Relaxed structures: Pnma Ca2Si(001) on P3121 BeF2(10-10)

2 cells of Ca2Si(001) on 3 of BeF2(10-10), with [010] along [1-210]; the film is strained by +0.7% and −4.1% in the plane and +1.6% along its normal. The learned potential PET-MAD placed the film on the substrate, for up to three pairs of terminations. DFT then relaxed up to 6 Å on each side of the interface, with the rest of the substrate held and the rest of the film rigid, and the same atoms of each slab alone.

The interface (45 Be, 40 Ca, 90 F and 20 Si atoms), relaxed in r2SCAN+rVV10:
195
Lattice="4.6128 0 0 0 15.2799 0 0 0 56" pbc="T T F"
F 3.949 0.493 7.108
F 3.949 5.586 7.108
F 3.949 10.679 7.108
Be 4.519 1.45 7.96
Be 4.519 6.543 7.96
Be 4.519 11.636 7.96
F 3.923 2.797 8.291
F 3.923 7.89 8.291
F 3.923 12.983 8.291
F 1.081 1.13 8.878
F 1.081 6.223 8.878
F 1.081 11.317 8.878
F 1.969 3.918 9.431
F 1.969 9.011 9.431
F 1.969 14.104 9.431
Be 3.399 3.399 9.616
Be 3.399 8.493 9.616
Be 3.399 13.586 9.616
Be 1.102 5.08 9.934
Be 1.102 10.173 9.934
Be 1.102 15.266 9.934
F 4.274 4.565 10.128
F 4.274 9.658 10.128
F 4.274 14.751 10.128
F 3.427 2.254 10.668
F 3.427 7.347 10.668
F 3.427 12.441 10.668
F 1.631 0.557 11.262
F 1.631 5.651 11.262
F 1.631 10.744 11.262
Be 2.517 1.712 11.796
Be 2.517 6.806 11.796
Be 2.517 11.899 11.796
F 1.604 2.866 12.283
F 1.604 7.959 12.283
F 1.604 13.053 12.283
F 3.389 1.166 12.947
F 3.389 6.26 12.947
F 3.389 11.353 12.947
F 4.232 3.927 13.434
F 4.232 9.02 13.434
F 4.232 14.114 13.434
Be 1.055 3.396 13.628
Be 1.055 8.489 13.628
Be 1.055 13.582 13.628
Be 3.361 0 13.968
Be 3.361 5.093 13.968
Be 3.361 10.187 13.968
F 1.926 4.562 14.162
F 1.926 9.655 14.162
F 1.926 14.748 14.162
F 1.082 2.229 14.65
F 1.082 7.323 14.65
F 1.082 12.416 14.65
F 3.911 0.531 15.308
F 3.911 5.625 15.308
F 3.911 10.718 15.308
Be 0.197 1.698 15.796
Be 0.197 6.791 15.796
Be 0.197 11.884 15.796
F 3.911 2.864 16.283
F 3.911 7.957 16.283
F 3.911 13.051 16.283
F 1.082 1.166 16.941
F 1.082 6.26 16.941
F 1.082 11.353 16.941
F 1.926 3.927 17.429
F 1.926 9.02 17.429
F 1.926 14.114 17.429
Be 3.361 3.396 17.623
Be 3.361 8.489 17.623
Be 3.361 13.582 17.623
Be 1.055 0 17.963
Be 1.055 5.093 17.963
Be 1.055 10.187 17.963
F 4.232 4.562 18.157
F 4.232 9.655 18.157
F 4.232 14.748 18.157
F 3.389 2.229 18.644
F 3.389 7.323 18.644
F 3.389 12.416 18.644
F 1.605 0.531 19.303
F 1.605 5.625 19.303
F 1.605 10.718 19.303
Be 2.503 1.698 19.79
Be 2.503 6.791 19.79
Be 2.503 11.884 19.79
F 1.605 2.864 20.277
F 1.605 7.957 20.277
F 1.605 13.051 20.277
F 3.389 1.166 20.936
F 3.389 6.26 20.936
F 3.389 11.353 20.936
F 4.212 14.095 21.231
F 4.172 8.959 21.323
F 4.213 3.958 21.443
Be 1.05 3.461 21.595
Be 0.996 8.47 21.629
Be 1.009 13.568 21.578
Be 3.321 10.125 21.883
Be 3.37 15.212 21.86
Be 3.351 5.139 21.977
F 1.906 14.757 22.05
F 1.894 4.653 22.096
F 1.867 9.664 22.081
F 0.937 12.425 22.622
F 1.08 2.436 22.781
F 0.962 7.432 22.805
F 4.047 0.308 23.211
F 3.92 10.572 23.217
F 3.841 5.708 23.316
Be 4.511 11.911 23.675
F 3.409 13.038 23.66
Be 0.035 6.888 23.957
Be 0.51 2.613 24.19
F 3.635 2.965 24.198
F 3.709 8.027 24.449
F 1.3 14.29 24.544
Be 0.134 0.009 24.558
Be 2.665 13.628 24.877
F 1.346 3.753 24.982
F 0.715 1.35 25.062
F 0.463 11.697 25.069
F 0.798 6.236 25.18
Be 2.876 3.371 25.542
F 2.317 10.094 25.481
F 3.627 14.788 25.5
Be 3.313 8.942 25.7
F 3.618 4.715 25.853
F 2.659 12.644 25.957
Be 0.59 4.948 26.123
Be 1.093 10.85 26.245
F 0.066 9.452 26.292
F 2.835 2.213 26.464
F 2.627 7.995 26.712
Ca 3.472 13.516 27.824
Ca 3.274 6.206 27.899
Ca 1.277 1.49 28.123
Si 1.03 4.535 28.291
Ca 1.112 8.787 28.44
Si 1.121 11.747 28.443
Ca 3.393 3.499 29.895
Si 3.484 0.507 30.045
Ca 3.411 10.937 30.007
Si 3.399 8.022 30.297
Ca 1.139 13.656 30.717
Ca 1.068 6.043 30.91
Ca 1.091 2.114 32.148
Ca 1.1 9.762 32.175
Si 3.405 4.22 32.767
Si 3.405 11.86 32.767
Ca 3.406 7.279 33.115
Ca 3.406 14.919 33.115
Ca 1.1 4.931 34.444
Ca 1.1 12.571 34.444
Si 1.099 0.354 34.792
Si 1.099 7.994 34.792
Ca 3.407 2.441 35.402
Ca 3.407 10.081 35.402
Ca 3.409 6.259 36.726
Ca 3.409 13.899 36.726
Si 1.102 4.176 37.337
Si 1.102 11.816 37.337
Ca 1.101 1.116 37.684
Ca 1.101 8.757 37.684
Ca 3.407 3.465 39.016
Ca 3.407 11.105 39.016
Si 3.407 0.401 39.362
Si 3.407 8.041 39.362
Ca 1.1 5.954 39.977
Ca 1.1 13.594 39.977
Ca 1.098 2.135 41.296
Ca 1.098 9.775 41.296
Si 3.405 4.22 41.908
Si 3.405 11.86 41.908
Ca 3.406 7.279 42.255
Ca 3.406 14.919 42.255
Ca 1.1 4.931 43.584
Ca 1.1 12.571 43.584
Si 1.099 0.354 43.932
Si 1.099 7.994 43.932
Ca 3.41 2.421 44.561
Ca 3.41 10.061 44.561
Ca 3.409 6.252 45.859
Ca 3.409 13.892 45.859
Si 1.098 4.204 46.547
Si 1.098 11.844 46.547
Ca 1.101 1.212 46.764
Ca 1.101 8.852 46.764
Si 3.403 0.351 48.298
Ca 3.403 3.307 48.259
Si 3.403 7.991 48.298
Ca 3.403 10.947 48.259
Ca 1.099 6.361 48.926
Ca 1.099 14.001 48.926

The strained slab of Pnma Ca2Si(001) alone (40 Ca and 20 Si atoms), relaxed in r2SCAN+rVV10:
60
Lattice="4.6128 0 0 0 15.2799 0 0 0 34.56" pbc="T T F"
Ca 3.4 5.84 6.694
Ca 3.4 13.481 6.694
Si 1.094 4.226 7.32
Si 1.095 11.867 7.319
Ca 1.093 1.245 7.364
Ca 1.093 8.886 7.363
Ca 3.401 3.356 8.867
Ca 3.401 10.997 8.867
Si 3.399 0.358 9.065
Si 3.4 7.999 9.064
Ca 1.094 5.947 9.758
Ca 1.094 13.587 9.759
Ca 1.095 2.142 11.099
Ca 1.095 9.782 11.099
Si 3.401 4.213 11.697
Si 3.401 11.853 11.697
Ca 3.402 7.273 12.045
Ca 3.402 14.913 12.045
Ca 1.095 4.925 13.374
Ca 1.095 12.565 13.374
Si 1.095 0.347 13.722
Si 1.095 7.987 13.722
Ca 3.403 2.434 14.332
Ca 3.403 10.074 14.332
Ca 3.405 6.253 15.656
Ca 3.405 13.892 15.656
Si 1.097 4.169 16.267
Si 1.097 11.809 16.267
Ca 1.097 1.11 16.614
Ca 1.097 8.75 16.614
Ca 3.403 3.458 17.946
Ca 3.403 11.098 17.946
Si 3.402 0.395 18.292
Si 3.402 8.035 18.292
Ca 1.095 5.948 18.906
Ca 1.095 13.588 18.906
Ca 1.093 2.128 20.226
Ca 1.093 9.768 20.226
Si 3.401 4.213 20.838
Si 3.401 11.853 20.838
Ca 3.402 7.273 21.185
Ca 3.402 14.913 21.185
Ca 1.095 4.925 22.514
Ca 1.095 12.565 22.514
Si 1.095 0.347 22.862
Si 1.095 7.987 22.862
Ca 3.406 2.414 23.491
Ca 3.406 10.054 23.491
Ca 3.405 6.245 24.789
Ca 3.405 13.885 24.789
Si 1.094 4.198 25.477
Si 1.094 11.838 25.477
Ca 1.097 1.205 25.694
Ca 1.097 8.845 25.694
Si 3.399 0.344 27.228
Ca 3.399 3.3 27.189
Si 3.399 7.984 27.228
Ca 3.399 10.94 27.189
Ca 1.095 6.354 27.856
Ca 1.095 13.994 27.856

The interface (45 Be, 40 Ca, 90 F and 20 Si atoms), relaxed in r2SCAN+rVV10:
195
Lattice="4.6128 0 0 0 15.2799 0 0 0 56" pbc="T T F"
F 1.142 1.489 7.288
F 1.142 6.582 7.288
F 1.142 11.675 7.288
F 2.245 4.191 7.439
F 2.245 9.285 7.439
F 2.245 14.378 7.439
Be 1.271 0.248 8.009
Be 1.271 5.341 8.009
Be 1.271 10.434 8.009
Be 3.41 3.613 8.137
Be 3.41 8.706 8.137
Be 3.41 13.799 8.137
F 4.559 4.516 8.26
F 4.559 9.609 8.26
F 4.559 14.703 8.26
F 3.411 2.386 8.974
F 3.411 7.479 8.974
F 3.411 12.572 8.974
F 1.821 0.474 9.493
F 1.821 5.567 9.493
F 1.821 10.66 9.493
Be 2.519 1.706 10.064
Be 2.519 6.799 10.064
Be 2.519 11.892 10.064
F 1.559 2.815 10.558
F 1.559 7.909 10.558
F 1.559 13.002 10.558
F 3.404 1.203 11.231
F 3.404 6.297 11.231
F 3.404 11.39 11.231
F 4.234 3.95 11.688
F 4.234 9.044 11.688
F 4.234 14.137 11.688
Be 1.049 3.393 11.897
Be 1.049 8.487 11.897
Be 1.049 13.58 11.897
Be 3.36 0.018 12.234
Be 3.36 5.111 12.234
Be 3.36 10.205 12.234
F 1.926 4.562 12.433
F 1.926 9.655 12.433
F 1.926 14.748 12.433
F 1.082 2.229 12.92
F 1.082 7.323 12.92
F 1.082 12.416 12.92
F 3.911 0.531 13.579
F 3.911 5.625 13.579
F 3.911 10.718 13.579
Be 0.197 1.698 14.066
Be 0.197 6.791 14.066
Be 0.197 11.884 14.066
F 3.911 2.864 14.553
F 3.911 7.957 14.553
F 3.911 13.051 14.553
F 1.082 1.166 15.212
F 1.082 6.26 15.212
F 1.082 11.353 15.212
F 1.926 3.927 15.699
F 1.926 9.02 15.699
F 1.926 14.114 15.699
Be 3.361 3.396 15.893
Be 3.361 8.489 15.893
Be 3.361 13.582 15.893
Be 1.055 0 16.233
Be 1.055 5.093 16.233
Be 1.055 10.187 16.233
F 4.232 4.562 16.427
F 4.232 9.655 16.427
F 4.232 14.748 16.427
F 3.389 2.229 16.915
F 3.389 7.323 16.915
F 3.389 12.416 16.915
F 1.605 0.531 17.573
F 1.605 5.625 17.573
F 1.605 10.718 17.573
Be 2.503 1.698 18.061
Be 2.503 6.791 18.061
Be 2.503 11.884 18.061
F 1.605 2.864 18.548
F 1.605 7.957 18.548
F 1.605 13.051 18.548
F 3.389 1.166 19.206
F 3.389 6.26 19.206
F 3.389 11.353 19.206
F 4.232 3.927 19.694
F 4.232 9.02 19.694
F 4.232 14.114 19.694
Be 1.055 3.396 19.888
Be 1.055 8.489 19.888
Be 1.055 13.582 19.888
Be 3.361 0 20.228
Be 3.361 5.093 20.228
Be 3.361 10.187 20.228
F 1.926 4.562 20.422
F 1.926 9.655 20.422
F 1.926 14.748 20.422
F 1.082 2.229 20.909
F 1.082 7.323 20.909
F 1.082 12.416 20.909
F 3.943 0.52 21.574
F 3.893 5.668 21.563
F 3.922 10.682 21.563
Be 0.128 1.763 22.028
Be 0.136 6.872 22.043
Be 0.192 11.847 22.044
F 3.751 2.933 22.292
F 3.863 13.019 22.43
F 3.851 7.992 22.614
F 1.013 6.406 23.21
F 0.92 1.483 23.334
F 0.963 11.307 23.279
F 1.781 4.086 23.394
F 1.831 14.138 23.464
Be 3.182 3.482 23.605
Be 3.241 13.565 23.703
F 1.977 9.063 23.829
Be 0.897 5.16 24.076
Be 3.344 8.368 24.05
F 4.085 4.566 24.207
Be 1.039 10.158 24.344
F 4.112 14.706 24.307
F 2.977 2.268 24.565
F 4.275 9.501 24.646
Be 1.53 1.741 24.739
Be 0.947 14.426 24.71
F 3.189 12.428 24.765
F 3.281 7.119 24.968
F 1.599 0.345 25.488
F 1.327 5.545 25.499
F 0.983 13.18 25.575
F 0.778 2.64 25.662
F 1.54 10.812 25.699
Be 2.255 12.355 26.011
Be 2.289 6.655 26.203
F 1.622 8.021 26.468
Ca 0.476 4.004 27.348
Ca 0.348 11.114 27.711
Ca 2.634 0.691 28.041
Si 2.797 5.544 28.247
Si 2.703 12.837 28.18
Ca 2.631 8.483 28.407
Ca 0.373 13.854 29.722
Ca 0.441 6.311 29.838
Si 0.384 1.568 29.876
Si 0.361 9.276 30.131
Ca 2.73 3.633 30.499
Ca 2.685 11.303 30.757
Ca 2.721 7.53 32.035
Ca 2.696 15.193 31.986
Si 0.396 5.449 32.607
Si 0.396 13.089 32.607
Ca 0.397 2.389 32.955
Ca 0.397 10.029 32.955
Ca 2.704 4.738 34.284
Ca 2.704 12.378 34.284
Si 2.703 1.675 34.632
Si 2.703 9.315 34.632
Ca 0.398 7.228 35.242
Ca 0.398 14.868 35.242
Ca 0.401 3.41 36.566
Ca 0.401 11.05 36.566
Si 2.706 5.493 37.176
Si 2.706 13.133 37.176
Ca 2.705 0.913 37.524
Ca 2.705 8.553 37.524
Ca 0.398 6.204 38.856
Ca 0.398 13.844 38.856
Si 0.398 1.628 39.202
Si 0.398 9.268 39.202
Ca 2.704 3.715 39.816
Ca 2.704 11.355 39.816
Ca 2.702 7.534 41.136
Ca 2.702 15.174 41.136
Si 0.396 5.449 41.748
Si 0.396 13.089 41.748
Ca 0.397 2.389 42.095
Ca 0.397 10.029 42.095
Ca 2.704 4.738 43.424
Ca 2.704 12.378 43.424
Si 2.703 1.675 43.772
Si 2.703 9.315 43.772
Ca 0.402 7.248 44.401
Ca 0.402 14.888 44.401
Ca 0.4 3.417 45.699
Ca 0.4 11.057 45.699
Si 2.702 5.465 46.387
Si 2.702 13.105 46.387
Ca 2.705 0.817 46.603
Ca 2.705 8.457 46.603
Si 0.395 1.678 48.138
Ca 0.394 6.362 48.099
Si 0.395 9.318 48.138
Ca 0.394 14.002 48.099
Ca 2.703 3.308 48.766
Ca 2.703 10.948 48.766
